Relaxed crystal structures

Hf4CoPt (I422), relaxed in r2SCAN:
{"group": "I422", "cell": {"a": 6.442, "c": 5.484}, "sites": [["Hf", "8j", 0.168, 0.668, 0.25], ["Co", "2a", 0, 0, 0], ["Pt", "2b", 0, 0, 0.5]]}

Zr4FePt (I422), relaxed in r2SCAN:
{"group": "I422", "cell": {"a": 6.697, "c": 5.312}, "sites": [["Zr", "8j", 0.1611, 0.6611, 0.25], ["Fe", "2a", 0, 0, 0], ["Pt", "2b", 0, 0, 0.5]]}

Sc4CoPt (I422), relaxed in r2SCAN:
{"group": "I422", "cell": {"a": 6.456, "c": 5.714}, "sites": [["Sc", "8j", 0.1776, 0.6776, 0.25], ["Co", "2a", 0, 0, 0], ["Pt", "2b", 0, 0, 0.5]]}

Sc4NiRh (I422), relaxed in r2SCAN:
{"group": "I422", "cell": {"a": 6.425, "c": 5.661}, "sites": [["Sc", "8j", 0.1768, 0.6768, 0.25], ["Ni", "2a", 0, 0, 0], ["Rh", "2b", 0, 0, 0.5]]}
